Relaxed structures: P6/mmm YSi2(10-10) on P-4m2 AlGaAs2(001) [zincblende (100)]

2 cells of YSi2(10-10) on 2 of AlGaAs2(001), with [1-21-3] along [110]; the film is strained by +0.5% and −1.7% in the plane and +1.4% along its normal. The learned potential PET-MAD placed the film on the substrate, for up to three pairs of terminations. DFT then relaxed up to 6 Å on each side of the interface, with the rest of the substrate held and the rest of the film rigid, and the same atoms of each slab alone.

The interface (8 Al, 16 As, 8 Ga, 16 Si and 8 Y atoms), relaxed in r2SCAN+rVV10:
56
Lattice="3.9959 3.9959 0 -3.9959 3.9959 0 0 0 50.4" pbc="T T F"
Ga 0 0 7.696
As -0.003 2.283 7.745
As 0 5.709 7.748
Al -1.999 5.991 9.24
Al 1.997 5.99 9.242
As -2.003 3.994 10.678
As 2.004 3.992 10.677
Ga 0 0 12.091
Ga 0 3.996 12.091
As 0 1.998 13.512
As 0 5.994 13.512
Al -1.998 1.998 14.927
Al 1.998 1.998 14.927
As -1.998 3.996 16.342
As 1.998 3.996 16.342
Ga 0 0 17.763
Ga 0 3.996 17.763
As 0 1.998 19.184
As 0 5.994 19.184
Al -1.998 1.998 20.599
Al 1.998 1.998 20.599
As -1.998 3.996 22.014
As 1.998 3.996 22.014
Ga 0 0 23.446
Ga 0 3.996 23.422
As -0.001 2.017 24.852
As -0.001 5.975 24.852
Al 1.997 1.998 26.281
Al 1.997 5.994 26.281
As -2.256 3.996 27.709
As 2.255 3.996 27.708
Ga 0 3.992 28.54
Si 0 1.841 29.812
Si 0 6.141 29.815
Y -2.007 3.992 30.902
Y 2.006 3.992 30.902
Si -0.001 2.033 32.11
Si -0.001 5.951 32.113
Si -1.999 5.989 33.312
Si 1.998 5.989 33.312
Y -0.002 3.992 34.523
Y -0.002 7.987 34.491
Si 1.995 1.996 35.617
Si 1.995 5.992 35.617
Si -0.004 1.989 36.832
Si -0.004 5.985 36.832
Y -2.002 3.99 37.941
Y 1.994 3.99 37.941
Si -0.003 1.992 39.149
Si -0.003 5.988 39.149
Si -1.999 5.992 40.379
Si 1.997 5.992 40.379
Y -0.004 3.99 41.558
Y -0.004 7.986 41.558
Si -2.005 5.985 42.657
Si 1.99 5.985 42.657

The strained slab of P6/mmm YSi2(10-10) alone (16 Si and 8 Y atoms), relaxed in r2SCAN+rVV10:
24
Lattice="3.9959 3.9959 0 -3.9959 3.9959 0 0 0 25.92" pbc="T T F"
Si 0 1.989 6.575
Si 0 5.985 6.575
Y -1.997 3.987 7.713
Y 1.998 3.987 7.713
Si 0.001 1.99 8.844
Si 0.001 5.987 8.844
Si -1.998 5.982 10.057
Si 1.998 5.982 10.057
Y 0 3.986 11.266
Y 0 7.982 11.266
Si -1.998 5.987 12.353
Si 1.998 5.987 12.353
Si -0.001 1.984 13.568
Si -0.001 5.98 13.568
Y -1.999 3.985 14.676
Y 1.997 3.985 14.676
Si 0 1.988 15.884
Si 0 5.983 15.884
Si -1.996 5.987 17.114
Si 2 5.987 17.114
Y -0.001 3.985 18.293
Y -0.001 7.981 18.293
Si -2.002 5.98 19.392
Si 1.994 5.98 19.392
